Relaxed point defects in Li2MgGeTe4 (Pmn21)

Each is one defect in a periodic cell, named by the atoms that it adds and removes. Nearby atoms may have rearranged, and its site needn't be the most stable one. Unless it was free, the lattice is the bulk crystal's, which may come from another functional.

One Te vacancy (Ge6Li12Mg6Te23, charge +2), loosely relaxed in r2SCAN:
47
Lattice="0 7.8058 -7.3005 8.7828 0 -7.3005 -8.7828 -7.8058 -7.3005" pbc="T T T"
Te 0.044 -1.591 -19.308
Mg -0.058 1.02 -18.318
Te -2.111 -2.52 -15.599
Te -0.044 1.11 -15.505
Te 2.028 -2.661 -15.368
Mg -4.352 -1.097 -14.661
Ge -0.055 -1.309 -14.618
Li 2.244 2.161 -14.558
Li -2.346 -4.966 -14.529
Li -2.236 2.412 -14.524
Te 4.409 6.855 -12.071
Te -0.06 -1.458 -12.029
Te -4.424 -1.13 -11.859
Te 2.241 2.571 -11.866
Te 6.478 2.637 -11.878
Te -2.324 -5.197 -11.773
Te 4.509 -1.071 -11.774
Te -2.379 2.631 -11.809
Te 2.219 -5.283 -11.732
Li 2.321 -2.585 -11.534
Mg -0.109 1.131 -11.118
Li 2.424 5.219 -11.106
Li 6.444 5.301 -11.056
Li -2.291 -2.536 -10.972
Ge -4.42 1.272 -10.955
Ge 4.393 1.381 -10.985
Ge -4.453 -6.442 -10.928
Li -6.498 -2.521 -10.794
Te -4.247 1.366 -8.363
Te 4.288 1.573 -8.406
Te -4.544 -6.314 -8.332
Te 0.306 0.853 -8.28
Te 2.256 5.14 -8.285
Te -2.222 -2.697 -8.157
Te 8.507 0.944 -8.058
Te -1.958 5.076 -8.116
Mg -4.532 -1.168 -7.28
Li -1.95 2.42 -7.337
Ge 0.179 6.29 -7.303
Li -6.859 -5.32 -7.209
Ge -0.683 -1.051 -7.065
Mg 5.84 -0.322 -7.132
Li 2.13 2.636 -7.097
Te -0.016 -1.432 -4.677
Te 2.217 2.677 -4.398
Mg -0.062 1.215 -3.594
Li -2.217 -2.59 -3.521

One Te vacancy (Ge6Li12Mg6Te23, charge -2), relaxed in r2SCAN:
47
Lattice="0 7.8058 -7.3005 8.7828 0 -7.3005 -8.7828 -7.8058 -7.3005" pbc="T T T"
Te 0.077 -1.572 -19.335
Mg 0.005 0.997 -18.235
Te 4.398 1.503 -15.663
Te -4.411 1.367 -15.643
Te -0.014 -6.733 -15.482
Te 2.048 -2.528 -15.481
Te -0.043 1.024 -15.487
Te 6.701 5.17 -15.534
Te -2.026 -2.622 -15.438
Li 2.065 2.482 -14.693
Li -2.12 2.565 -14.729
Li -2.162 -5.222 -14.605
Mg -4.31 -1.243 -14.648
Ge -0.007 -1.309 -14.147
Te -2.226 2.687 -11.952
Te 2.03 -5.181 -11.922
Te 4.281 -1.154 -11.872
Te 2.231 2.582 -11.902
Te -2.169 -5.271 -11.841
Te -4.234 -1.171 -11.845
Te 6.546 2.614 -11.788
Te 4.452 6.644 -11.848
Ge -4.366 -6.49 -10.969
Li -2.178 -2.688 -10.963
Ge 4.388 1.314 -10.973
Ge -4.444 1.396 -11.049
Li 2.277 5.221 -11.019
Li 2.22 -2.678 -10.931
Li -6.401 -2.566 -10.913
Li 6.592 5.237 -10.857
Mg -0.045 1.744 -10.671
Te 4.395 1.384 -8.34
Te 2.111 -2.633 -8.196
Te -2.136 -2.535 -8.223
Te 2.128 5.175 -8.245
Te 0.008 1.184 -8.002
Li -6.64 -5.155 -7.378
Mg -4.49 -1.097 -7.415
Ge -0.003 -1.342 -7.304
Mg 4.414 -1.196 -7.347
Ge 0.028 6.44 -7.332
Li -2.208 2.593 -7.215
Li 2.226 2.598 -7.238
Te 0.003 -1.451 -4.688
Te 2.263 2.612 -4.508
Li -2.295 -2.537 -3.716
Mg 0.028 1.14 -3.688

One Te vacancy (Ge6Li12Mg6Te23, charge +1, atomic moments summing to 0.6 μB), relaxed in r2SCAN:
47
Lattice="0 7.8058 -7.3005 8.7828 0 -7.3005 -8.7828 -7.8058 -7.3005" pbc="T T T"
Te 0.092 -1.56 -19.257
Mg -0.059 1.063 -18.321
Te -2.14 -2.515 -15.606
Te -0.086 1.158 -15.516
Te 1.974 -2.63 -15.342
Te 6.788 5.05 -15.327
Ge -0.112 -1.255 -14.613
Mg -4.398 -1.15 -14.65
Li 2.247 2.171 -14.605
Li -2.337 -4.949 -14.507
Li -2.277 2.487 -14.505
Te 4.475 6.85 -12.065
Te -0.074 -1.34 -12.029
Te -4.39 -1.129 -11.852
Te 2.299 2.625 -11.924
Te 6.58 2.56 -11.904
Te -2.333 -5.159 -11.76
Li 2.297 -2.564 -11.819
Te 4.531 -1.076 -11.802
Te -2.35 2.677 -11.779
Te 2.241 -5.284 -11.748
Li 6.504 5.234 -11.091
Li 2.426 5.266 -11.111
Mg -0.045 1.238 -10.988
Ge -4.38 1.285 -10.957
Ge 4.425 1.391 -11.046
Ge -4.436 -6.456 -10.914
Li -2.252 -2.49 -10.887
Li -6.454 -2.576 -10.786
Te 4.301 1.647 -8.456
Te -4.213 1.362 -8.364
Te -4.557 -6.369 -8.316
Te 0.46 0.664 -8.294
Te 2.213 5.099 -8.26
Te -2.272 -2.722 -8.158
Te 8.475 0.928 -8.035
Mg -4.492 -1.229 -7.352
Li -1.775 2.298 -7.426
Ge 0.155 6.281 -7.258
Li -6.864 -5.318 -7.234
Mg 5.782 -0.302 -7.183
Li 2.028 2.561 -7.109
Ge -1.204 -0.728 -6.875
Te 0.011 -1.542 -4.705
Te 2.2 2.609 -4.375
Mg -0.035 1.006 -3.587
Li -2.16 -2.536 -3.439

One Li vacancy (Ge6Li11Mg6Te24, charge -1), relaxed in r2SCAN:
47
Lattice="0 7.8058 -7.3005 8.7828 0 -7.3005 -8.7828 -7.8058 -7.3005" pbc="T T T"
Te 0.011 -1.451 -19.291
Mg 0.089 1.184 -18.379
Te 4.362 1.383 -15.627
Te -0.047 1.138 -15.537
Te 6.676 5.2 -15.453
Te 0.159 -6.672 -15.39
Te 2 -2.751 -15.391
Te -2.163 -2.508 -15.437
Li -2.059 -5.234 -14.657
Ge 0.003 -1.294 -14.642
Mg -4.445 -0.989 -14.627
Li -2.251 2.491 -14.588
Li 2.114 2.544 -14.599
Te 2.39 -5.252 -12.007
Te 0.01 -1.401 -12.028
Te -2.275 -5.203 -11.856
Te -4.377 -1.12 -11.802
Te 4.381 -1.13 -11.842
Te -2.287 2.591 -11.799
Te 2.326 2.614 -11.816
Te 6.516 2.576 -11.791
Te 4.416 6.712 -11.799
Li -2.21 -2.561 -10.954
Li 2.22 -2.65 -10.996
Mg 0.019 1.157 -10.994
Ge 4.41 1.294 -10.954
Ge -4.36 -6.459 -10.909
Li -6.529 -2.584 -10.866
Ge -4.406 1.318 -10.936
Li 2.267 5.269 -10.913
Li 6.556 5.251 -10.904
Te -4.585 -6.206 -8.355
Te 4.439 1.424 -8.357
Te -2.105 -2.625 -8.158
Te 2.083 -2.601 -8.179
Te -0.006 1.103 -8.171
Te 2.101 5.223 -8.149
Mg -4.493 -1.237 -7.382
Ge -0.02 -1.33 -7.289
Mg 4.382 -1.153 -7.312
Li -2.176 2.534 -7.268
Li 2.178 2.557 -7.315
Ge -0.008 6.515 -7.295
Te 0.006 -1.438 -4.685
Te 2.325 2.599 -4.564
Li -2.244 -2.562 -3.63
Mg 0.065 1.152 -3.594

One Mg vacancy (Ge6Li12Mg5Te24, charge -2), loosely relaxed in r2SCAN:
47
Lattice="0 7.8058 -7.3005 8.7828 0 -7.3005 -8.7828 -7.8058 -7.3005" pbc="T T T"
Te 0.016 -1.196 -19.311
Te -0.011 0.964 -15.676
Te 4.432 1.429 -15.67
Te -0.04 -6.737 -15.499
Te 6.67 5.197 -15.479
Te -2.089 -2.656 -15.419
Te 2.089 -2.675 -15.443
Li -2.066 2.432 -14.68
Li 2.055 2.434 -14.731
Ge 0.008 -1.308 -14.583
Mg -4.384 -1.154 -14.63
Li -2.164 -5.284 -14.477
Te 0.04 -1.541 -11.965
Te -2.175 2.558 -11.86
Te 2.294 2.571 -11.864
Te -2.36 -5.187 -11.764
Te 2.385 -5.148 -11.771
Te -4.366 -1.084 -11.812
Te 4.444 -1.086 -11.841
Te 6.478 2.679 -11.81
Te 4.357 6.737 -11.799
Ge -4.423 -6.398 -10.955
Li -2.259 -2.59 -10.951
Mg 0.046 1.052 -11.026
Ge 4.409 1.344 -10.968
Ge -4.359 1.385 -11.003
Li 2.337 -2.57 -10.927
Li -6.634 -2.445 -10.938
Li 2.249 5.227 -10.94
Li 6.643 5.412 -10.91
Te 4.372 1.448 -8.365
Te -4.444 -6.359 -8.335
Te -0.005 1.095 -8.196
Te 2.101 5.191 -8.177
Te -2.088 -2.624 -8.146
Te 2.106 -2.602 -8.136
Mg -4.426 -1.164 -7.38
Ge -0.002 -1.326 -7.292
Mg 4.403 -1.139 -7.304
Li -2.157 2.568 -7.28
Li 2.138 2.579 -7.26
Li -6.678 -5.299 -7.175
Ge -0.004 6.457 -7.219
Te 0.003 -1.424 -4.691
Te 2.209 2.659 -4.499
Mg -0.019 1.178 -3.681
Li -2.213 -2.62 -3.65

One Mg vacancy (Ge6Li12Mg5Te24, charge -1, atomic moments summing to 0.6 μB), relaxed in r2SCAN:
47
Lattice="0 7.8058 -7.3005 8.7828 0 -7.3005 -8.7828 -7.8058 -7.3005" pbc="T T T"
Te 0.167 -0.728 -19.25
Te 2.098 2.205 -19.111
Te 0.021 0.934 -15.756
Te 4.406 1.404 -15.68
Te -0.028 -6.629 -15.57
Te -2.025 -2.645 -15.488
Te 2.148 -2.674 -15.388
Te 6.783 5.246 -15.307
Mg -4.301 -1.165 -14.652
Li -2.015 2.417 -14.701
Li 2.048 2.424 -14.686
Ge 0.045 -1.312 -14.603
Li -2.18 -5.255 -14.535
Te 0.027 -1.441 -11.99
Te -2.393 2.58 -11.875
Te 2.248 2.594 -11.86
Te -2.407 -5.104 -11.82
Te -4.334 -1.255 -11.814
Te 4.424 -1.135 -11.791
Te 6.414 2.638 -11.815
Te 4.411 6.777 -11.796
Ge -4.426 -6.359 -10.964
Li 2.21 -2.713 -10.99
Mg -0.056 1.149 -11.014
Ge -4.432 1.186 -10.989
Li -2.18 -2.578 -10.893
Li -6.668 -2.458 -10.896
Ge 4.336 1.315 -10.941
Li 2.295 5.257 -10.913
Li 6.709 5.496 -10.943
Te -4.387 -6.357 -8.346
Te 4.358 1.441 -8.345
Te 2.129 -2.644 -8.169
Te 0 1.082 -8.184
Te -2.065 -2.65 -8.141
Te 2.132 5.254 -8.132
Li -6.641 -5.316 -7.266
Ge 0.021 -1.358 -7.311
Mg -4.369 -1.178 -7.324
Mg 4.405 -1.144 -7.303
Li -2.156 2.535 -7.275
Li 2.125 2.598 -7.262
Ge 0.101 6.634 -7.213
Te 0.024 -1.478 -4.706
Te 2.168 2.647 -4.506
Mg -0.068 1.135 -3.752
Li -2.204 -2.584 -3.523

One Ge vacancy (Ge5Li12Mg6Te24, charge -4), loosely relaxed in r2SCAN:
47
Lattice="0 7.8058 -7.3005 8.7828 0 -7.3005 -8.7828 -7.8058 -7.3005" pbc="T T T"
Te 0.032 -1.219 -19.262
Mg 0.002 1.412 -18.08
Te -2.654 -2.935 -15.706
Te 2.319 -2.574 -15.635
Te 4.35 1.578 -15.65
Te -0.095 -6.59 -15.453
Te -0.165 0.926 -15.475
Te 6.74 5.163 -15.459
Li 1.868 2.338 -14.655
Li -2.058 2.58 -14.737
Li -2.344 -5.255 -14.556
Mg -4.162 -1.06 -14.641
Te 0.006 -1.726 -12.114
Te 2.327 -5.029 -11.86
Te 6.496 2.544 -11.866
Te 4.43 6.764 -11.854
Te -2.351 -5.026 -11.821
Te 4.393 -1.159 -11.802
Te -4.271 -1.039 -11.821
Te -2.208 2.508 -11.818
Te 2.264 2.479 -11.796
Mg 0.006 0.752 -11.056
Li -6.455 -2.49 -10.968
Ge -4.402 1.393 -10.972
Ge -4.379 -6.401 -10.95
Ge 4.397 1.259 -10.936
Li 2.402 5.165 -10.882
Li 6.591 5.281 -10.947
Li 2.129 -2.47 -10.804
Li -2.112 -2.426 -10.747
Te -4.442 -6.312 -8.352
Te 4.321 1.244 -8.331
Te 0.07 1.11 -8.193
Te 2.109 -2.751 -8.055
Te 2.227 5.36 -8.137
Te -2.163 -2.464 -8.015
Li -6.65 -5.032 -7.367
Mg -4.532 -1.066 -7.354
Li 2.212 2.669 -7.381
Mg 4.389 -1.302 -7.344
Li -2.11 2.497 -7.334
Ge 0.038 6.566 -7.277
Ge 0.044 -1.323 -7.24
Te 0.115 -1.437 -4.604
Te 2.262 2.595 -4.6
Li -2.171 -2.617 -3.659
Mg 0.018 1.172 -3.642

One Ge vacancy (Ge5Li12Mg6Te24, charge -2), loosely relaxed in r2SCAN:
47
Lattice="0 7.8058 -7.3005 8.7828 0 -7.3005 -8.7828 -7.8058 -7.3005" pbc="T T T"
Te 0.109 -1.332 -19.38
Mg -0.126 1.273 -18.346
Te -1.834 -1.914 -15.726
Te 2.264 -2.57 -15.588
Te -0.462 0.553 -15.647
Te 4.401 1.401 -15.63
Te 0.072 -6.59 -15.494
Te 6.731 5.276 -15.489
Mg -4.321 -1.012 -14.767
Li -1.954 -4.943 -14.563
Li -2.209 2.414 -14.57
Li 1.986 2.021 -14.521
Te 0.004 -1.911 -12.072
Te -4.3 -1.104 -11.924
Te 6.426 2.675 -11.859
Te 4.345 6.825 -11.879
Te -2.375 -4.929 -11.8
Te 2.153 2.382 -11.751
Te 2.268 -5.069 -11.683
Te 4.355 -1.153 -11.722
Te -2.223 2.42 -11.747
Li 6.554 5.443 -11.112
Ge -4.445 -6.337 -10.988
Mg -0.066 0.563 -11.022
Ge -4.442 1.281 -10.958
Li 2.253 5.159 -11.039
Li -6.395 -2.544 -10.912
Ge 4.384 1.296 -10.941
Li -2.185 -2.395 -10.658
Li 2.137 -2.481 -10.624
Te -4.531 -6.241 -8.387
Te 4.534 1.554 -8.341
Te 0.054 0.965 -8.208
Te 2.158 5.252 -8.238
Te -2.096 -2.661 -7.952
Te 2.161 -2.781 -7.893
Mg 4.405 -1.083 -7.368
Li -2.093 2.542 -7.371
Li 2.162 2.553 -7.398
Ge 0.066 6.568 -7.355
Mg -4.467 -1.23 -7.305
Li -6.635 -4.959 -7.206
Ge 0.039 -1.41 -7.174
Te -0.007 -1.38 -4.567
Te 2.22 2.678 -4.643
Li -2.232 -2.673 -3.687
Mg -0.015 1.257 -3.701

One Ge vacancy (Ge5Li12Mg6Te24, charge -3, atomic moments summing to 0.5 μB), relaxed in r2SCAN:
47
Lattice="0 7.8058 -7.3005 8.7828 0 -7.3005 -8.7828 -7.8058 -7.3005" pbc="T T T"
Te -0.017 -1.243 -19.372
Mg 0.075 1.322 -18.197
Te -3.031 -2.985 -15.722
Te 2.044 -2.228 -15.689
Te 4.417 1.58 -15.651
Te 0.013 0.579 -15.578
Te -0.153 -6.5 -15.464
Te 6.727 5.142 -15.497
Li -1.948 2.368 -14.679
Mg -4.22 -0.883 -14.607
Li 1.928 2.211 -14.603
Li -2.4 -5.236 -14.493
Te 0.023 -1.838 -12.068
Te 6.467 2.564 -11.893
Te 4.419 6.833 -11.878
Te 2.376 -4.996 -11.826
Te 4.423 -1.19 -11.839
Te -4.24 -1.024 -11.812
Te 2.251 2.426 -11.761
Te -2.124 2.468 -11.815
Te -2.283 -4.993 -11.732
Li -6.505 -2.388 -11.075
Ge -4.368 -6.339 -10.967
Mg 0.035 0.634 -11.047
Ge -4.357 1.408 -10.971
Ge 4.415 1.223 -10.947
Li 2.437 5.158 -10.888
Li 6.539 5.301 -10.931
Li 2.194 -2.451 -10.699
Li -2.108 -2.423 -10.652
Te -4.477 -6.125 -8.352
Te 4.325 1.143 -8.358
Te 0.074 1.026 -8.191
Te 2.273 5.45 -8.16
Te 2.05 -2.829 -7.963
Te -2.106 -2.613 -7.93
Li -6.796 -4.831 -7.353
Mg 4.386 -1.392 -7.355
Mg -4.477 -1.075 -7.396
Li 2.262 2.711 -7.435
Ge 0.025 6.596 -7.385
Li -2.054 2.503 -7.34
Ge 0.04 -1.351 -7.163
Te 2.287 2.703 -4.6
Te 0.118 -1.387 -4.543
Li -2.153 -2.648 -3.681
Mg 0.025 1.264 -3.651

One Ge vacancy (Ge5Li12Mg6Te24, charge -1, atomic moments summing to 0.5 μB), relaxed in r2SCAN:
47
Lattice="0 7.8058 -7.3005 8.7828 0 -7.3005 -8.7828 -7.8058 -7.3005" pbc="T T T"
Te -0.008 -1.37 -19.383
Mg -0.151 1.226 -18.362
Te -1.942 -1.85 -15.688
Te -0.426 0.526 -15.675
Te 4.429 1.312 -15.583
Te 0.052 -6.639 -15.497
Te 6.72 5.226 -15.503
Te 2.07 -2.613 -15.122
Li -2.029 -5.032 -14.658
Mg -4.39 -0.925 -14.672
Li 2.065 2.234 -14.578
Li -2.116 2.416 -14.619
Te 0.187 -1.844 -12.248
Te -2.381 -5.007 -11.888
Te 4.282 6.881 -11.899
Te -4.411 -1.191 -11.809
Te -2.233 2.374 -11.796
Te 2.224 2.458 -11.807
Te 6.446 2.709 -11.839
Te 4.442 -1.138 -11.714
Te 2.307 -5.184 -11.619
Mg 0.053 0.66 -11.147
Li 6.445 5.457 -11.062
Ge -4.476 -6.303 -10.998
Ge 4.415 1.318 -10.957
Li 2.231 5.212 -11.02
Li -2.103 -2.437 -10.865
Ge -4.395 1.215 -10.893
Li 2.243 -2.52 -10.711
Li -6.622 -2.429 -10.622
Te -4.482 -6.138 -8.396
Te 4.48 1.542 -8.357
Te 0.071 0.973 -8.292
Te 2.166 5.286 -8.229
Te -2.02 -2.692 -8.088
Te 2.161 -2.736 -7.976
Mg 4.422 -1.085 -7.392
Li 2.133 2.599 -7.354
Ge 0.036 6.521 -7.363
Mg -4.384 -1.308 -7.254
Li -2.074 2.505 -7.349
Ge 0.05 -1.379 -7.239
Li -6.658 -5.176 -7.09
Te -0.015 -1.359 -4.642
Te 2.204 2.804 -4.549
Li -2.18 -2.714 -3.693
Mg -0.01 1.264 -3.712

One interstitial Te atom (Ge6Li12Mg6Te25, charge -2), relaxed in r2SCAN:
49
Lattice="0 7.8058 -7.3005 8.7828 0 -7.3005 -8.7828 -7.8058 -7.3005" pbc="T T T"
Te -0.087 -1.716 -19.352
Mg 0.209 0.896 -18.361
Te -4.452 1.285 -15.681
Te 4.394 1.858 -15.662
Te -0.006 1.157 -15.591
Te 0.013 -6.776 -15.454
Te -1.935 -2.627 -15.527
Te 2.239 -2.385 -15.5
Te 6.656 5.125 -15.509
Li -2.22 2.622 -14.728
Li -2.096 -5.253 -14.553
Mg -4.379 -1.342 -14.649
Ge 0.071 -1.224 -14.615
Li 2.076 2.57 -14.567
Te -5.71 0.632 -12.066
Te 1.497 -4.643 -12.013
Te -4.272 -2.095 -12.038
Te -0.091 -1.106 -12.025
Te -2.187 2.827 -12.001
Te 4.36 -1.033 -11.871
Te 4.33 6.651 -11.877
Te -2.17 -5.467 -11.818
Te 2.414 2.722 -11.839
Te 6.556 2.621 -11.683
Mg 0.025 1.499 -11.078
Ge -4.396 -6.521 -10.988
Li -1.911 -2.849 -10.984
Li 2.175 5.325 -10.995
Li -6.6 -2.712 -10.946
Li 2.114 -2.267 -10.915
Ge 4.427 1.354 -10.918
Li 6.421 5.259 -10.928
Ge -3.36 0.71 -10.674
Te -2.206 -2.412 -8.252
Te 4.402 1.406 -8.312
Te 2.039 5.121 -8.278
Te 2.036 -2.599 -8.179
Te -0.067 1.199 -8.234
Ge -0.051 -1.252 -7.371
Mg 4.371 -1.217 -7.367
Mg -4.38 -0.716 -7.39
Li -6.608 -5.149 -7.288
Li 2.124 2.534 -7.281
Ge -0.028 6.392 -7.334
Li -2.163 2.576 -7.105
Te -0.069 -1.453 -4.766
Te 2.205 2.488 -4.532
Li -2.308 -2.513 -3.659
Mg 0.021 1.048 -3.639

One interstitial Te atom (Ge6Li12Mg6Te25, charge -1, atomic moments summing to 0.6 μB), loosely relaxed in r2SCAN:
49
Lattice="0 7.8058 -7.3005 8.7828 0 -7.3005 -8.7828 -7.8058 -7.3005" pbc="T T T"
Te -0.086 -1.736 -19.329
Mg 0 0.921 -18.381
Te -4.498 1.322 -15.687
Te -0.003 1.163 -15.608
Te 4.432 1.655 -15.627
Te 0.012 -6.807 -15.462
Te -1.955 -2.624 -15.51
Te 2.221 -2.406 -15.548
Te 6.689 5.126 -15.506
Li -2.227 2.552 -14.741
Li -2.076 -5.268 -14.597
Mg -4.333 -1.279 -14.624
Ge 0.075 -1.229 -14.646
Li 2.105 2.557 -14.617
Te -6.026 0.983 -12.19
Te 1.252 -4.455 -12.054
Te -0.032 -1.158 -12.048
Te -2.17 2.719 -11.994
Te -2.311 -5.471 -11.869
Te -4.08 -1.742 -11.894
Te 2.403 2.667 -11.867
Te 4.296 6.631 -11.87
Te 4.418 -1.076 -11.836
Te 6.545 2.621 -11.736
Ge -4.469 -6.558 -10.979
Li -6.486 -2.575 -11.008
Mg 0.07 1.402 -11.015
Li -1.803 -2.955 -10.938
Li 2.182 -2.216 -10.86
Ge 4.442 1.339 -10.94
Li 6.405 5.242 -10.918
Li 2.197 5.25 -10.922
Ge -3.746 0.856 -10.844
Te 4.423 1.442 -8.338
Te 2.126 -2.608 -8.157
Te -2.102 -2.516 -8.219
Te -0.005 1.12 -8.198
Te 2.111 5.107 -8.185
Li -6.696 -5.079 -7.362
Mg 4.431 -1.165 -7.359
Ge 0.023 -1.318 -7.316
Mg -4.324 -0.918 -7.346
Ge 0.004 6.369 -7.31
Li 2.144 2.501 -7.247
Li -2.106 2.551 -7.176
Te -0.025 -1.467 -4.714
Te 2.22 2.572 -4.498
Mg 0.012 1.084 -3.658
Li -2.259 -2.57 -3.646

One interstitial Mg atom (Ge6Li12Mg7Te24, charge +2), relaxed in r2SCAN:
49
Lattice="0 7.8058 -7.3005 8.7828 0 -7.3005 -8.7828 -7.8058 -7.3005" pbc="T T T"
Te 0.05 -1.581 -19.321
Mg -0.039 1 -18.324
Te 4.311 1.301 -15.587
Te -4.37 1.353 -15.593
Te 0.001 -6.749 -15.46
Te 6.65 5.25 -15.5
Te -2.188 -2.786 -15.442
Te -0.012 0.994 -15.434
Te 2.123 -2.574 -15.344
Li 2.153 2.868 -14.8
Ge -0.162 -1.471 -14.639
Mg -4.484 -1.243 -14.618
Li -2.134 -5.41 -14.493
Li -2.158 2.414 -14.457
Mg 2.21 0.05 -13.573
Te 0.083 -1.39 -12.021
Te 2.26 2.488 -11.951
Te 4.384 -1.026 -11.945
Te -2.3 -5.281 -11.764
Te 2.228 -5.304 -11.776
Te -4.311 -1.199 -11.782
Te 6.525 2.655 -11.818
Te 4.407 6.685 -11.811
Te -2.416 2.601 -11.728
Li 2.317 -2.665 -10.991
Li 2.23 5.263 -10.985
Ge -4.407 -6.525 -10.887
Li -6.475 -2.593 -10.866
Li -2.147 -2.643 -10.93
Ge -4.471 1.224 -10.934
Mg -0.129 1.194 -10.89
Ge 4.462 1.407 -10.945
Li 6.547 5.276 -10.915
Te 4.332 1.589 -8.379
Te -1.842 -2.821 -8.211
Te 2.232 -2.363 -8.248
Te 2.057 5.108 -8.216
Te -0.139 1.129 -8.119
Mg -3.994 -1.304 -7.486
Li -6.618 -5.325 -7.263
Ge 0.07 -1.302 -7.293
Mg 4.498 -0.98 -7.296
Li -2.284 2.634 -7.264
Ge 0.009 6.43 -7.32
Li 2.032 2.533 -7.213
Te -0.025 -1.468 -4.713
Te 2.312 2.6 -4.457
Mg 0.036 1.122 -3.671
Li -2.273 -2.565 -3.648

One interstitial Mg atom (Ge6Li12Mg7Te24, charge +1, atomic moments summing to 0.5 μB), relaxed in r2SCAN:
49
Lattice="0 7.8058 -7.3005 8.7828 0 -7.3005 -8.7828 -7.8058 -7.3005" pbc="T T T"
Te 0.036 -1.548 -19.284
Mg -0.021 1.04 -18.256
Te 4.337 1.304 -15.59
Te -4.357 1.367 -15.584
Te -2.382 -2.844 -15.48
Te 6.649 5.244 -15.484
Te 0.004 -6.731 -15.448
Te 0.029 1.062 -15.413
Te 2.26 -2.575 -15.324
Li 2.161 2.831 -14.803
Ge -0.22 -1.527 -14.703
Mg -4.504 -1.229 -14.621
Li -2.16 -5.398 -14.509
Li -2.126 2.458 -14.488
Mg 2.158 -0.016 -13.61
Te 0.068 -1.392 -12.001
Te 4.375 -1.056 -11.964
Te 2.258 2.468 -11.967
Te -2.298 -5.275 -11.766
Te 2.236 -5.276 -11.782
Te -4.349 -1.181 -11.793
Te 6.52 2.624 -11.839
Te 4.398 6.696 -11.801
Te -2.396 2.595 -11.739
Li -2.154 -2.61 -10.976
Li 2.275 -2.633 -10.956
Ge 4.449 1.37 -10.957
Li 2.233 5.236 -10.99
Ge -4.4 -6.514 -10.875
Ge -4.468 1.24 -10.934
Mg -0.121 1.152 -10.895
Li 6.525 5.244 -10.903
Li -6.478 -2.582 -10.802
Te 4.328 1.543 -8.385
Te -1.819 -2.776 -8.25
Te 2.269 -2.395 -8.214
Te 2.045 5.129 -8.208
Te -0.085 1.142 -8.116
Mg -4.001 -1.33 -7.514
Li -6.6 -5.273 -7.272
Ge 0.098 -1.301 -7.304
Mg 4.501 -0.996 -7.28
Li -2.254 2.614 -7.282
Ge 0.001 6.442 -7.292
Li 2.071 2.549 -7.205
Te -0.016 -1.465 -4.715
Te 2.31 2.61 -4.444
Mg 0.031 1.123 -3.664
Li -2.274 -2.561 -3.644

One interstitial Ge atom (Ge7Li12Mg6Te24, charge +2), relaxed in r2SCAN:
49
Lattice="0 7.8058 -7.3005 8.7828 0 -7.3005 -8.7828 -7.8058 -7.3005" pbc="T T T"
Te 0.069 -1.613 -19.338
Te 2.152 2.371 -19.169
Mg -0.098 0.944 -18.272
Te 4.428 1.421 -15.675
Te -0.151 -6.716 -15.486
Te -0.019 1.09 -15.464
Te 2.094 -2.661 -15.428
Te -2.083 -2.58 -15.359
Li -2.186 2.516 -14.657
Li 2.167 2.484 -14.661
Ge 0.048 -1.319 -14.585
Mg -4.384 -1.055 -14.633
Li -2.221 -5.229 -14.514
Te 0.075 -1.375 -11.933
Te -2.548 2.751 -11.933
Te -2.28 -5.262 -11.793
Te -4.266 -1.134 -11.824
Te 4.43 -1.043 -11.815
Te 2.281 2.509 -11.84
Te 6.647 2.793 -11.84
Te 4.425 6.694 -11.801
Mg -0.371 1.269 -11.162
Li 2.251 -2.889 -11.072
Ge 4.606 1.465 -11.094
Ge -4.407 -6.475 -10.957
Ge -4.469 1.275 -10.968
Li 2.242 5.231 -11.014
Li -2.165 -2.631 -10.908
Li -6.417 -2.544 -10.91
Li 6.579 5.38 -10.802
Ge 2.176 -0.078 -9.993
Te 4.296 1.402 -8.478
Te -4.461 -6.29 -8.375
Te 0.012 1.122 -8.311
Te 2.148 5.292 -8.256
Te -2.083 -2.622 -8.163
Te 2.172 -2.452 -8.223
Te -2.025 5.157 -8.222
Mg -4.424 -1.172 -7.397
Li -6.759 -5.321 -7.329
Ge -0.046 -1.301 -7.309
Mg 4.616 -1.14 -7.266
Li -2.157 2.598 -7.291
Li 2.124 2.721 -7.296
Ge 0.036 6.467 -7.324
Te 0.012 -1.381 -4.737
Te 2.334 2.651 -4.563
Mg 0.107 1.197 -3.677
Li -2.204 -2.498 -3.627

One interstitial Ge atom (Ge7Li12Mg6Te24, charge +1, atomic moments summing to 0.6 μB), relaxed in r2SCAN:
49
Lattice="0 7.8058 -7.3005 8.7828 0 -7.3005 -8.7828 -7.8058 -7.3005" pbc="T T T"
Te 0.096 -1.546 -19.331
Te 2.173 2.411 -19.181
Mg -0.078 1 -18.28
Te 4.405 1.412 -15.671
Te -0.137 -6.709 -15.491
Te -0.04 1.068 -15.474
Te 6.734 5.197 -15.522
Te 2.075 -2.663 -15.448
Te -2.124 -2.618 -15.386
Li 2.132 2.484 -14.658
Ge 0.005 -1.35 -14.583
Mg -4.392 -1.081 -14.636
Li -2.178 2.534 -14.647
Li -2.247 -5.259 -14.532
Te 0.078 -1.381 -11.94
Te 2.202 2.547 -11.876
Te -2.51 2.717 -11.912
Te 6.783 2.806 -11.918
Te -2.277 -5.237 -11.802
Te -4.272 -1.139 -11.829
Te 4.395 -1.094 -11.81
Te 4.447 6.674 -11.774
Mg -0.292 1.281 -11.164
Ge 4.638 1.504 -11.139
Ge -4.389 -6.484 -10.954
Li 2.277 -2.858 -11.047
Ge -4.461 1.276 -10.967
Li 2.237 5.222 -11.011
Li -6.42 -2.561 -10.917
Li -2.157 -2.606 -10.887
Li 6.627 5.342 -10.834
Ge 2.202 -0.058 -9.969
Te -4.443 -6.309 -8.365
Te 4.265 1.384 -8.448
Te -0.007 1.141 -8.29
Te 2.183 -2.472 -8.202
Te 2.134 5.273 -8.24
Te -2.117 -2.61 -8.146
Mg -4.458 -1.177 -7.352
Li -6.744 -5.313 -7.34
Ge -0.049 -1.296 -7.301
Li -2.163 2.619 -7.328
Li 2.113 2.69 -7.286
Ge 0.029 6.477 -7.318
Mg 4.575 -1.129 -7.242
Te 0.008 -1.397 -4.717
Te 2.338 2.627 -4.55
Mg 0.105 1.182 -3.69
Li -2.219 -2.504 -3.64
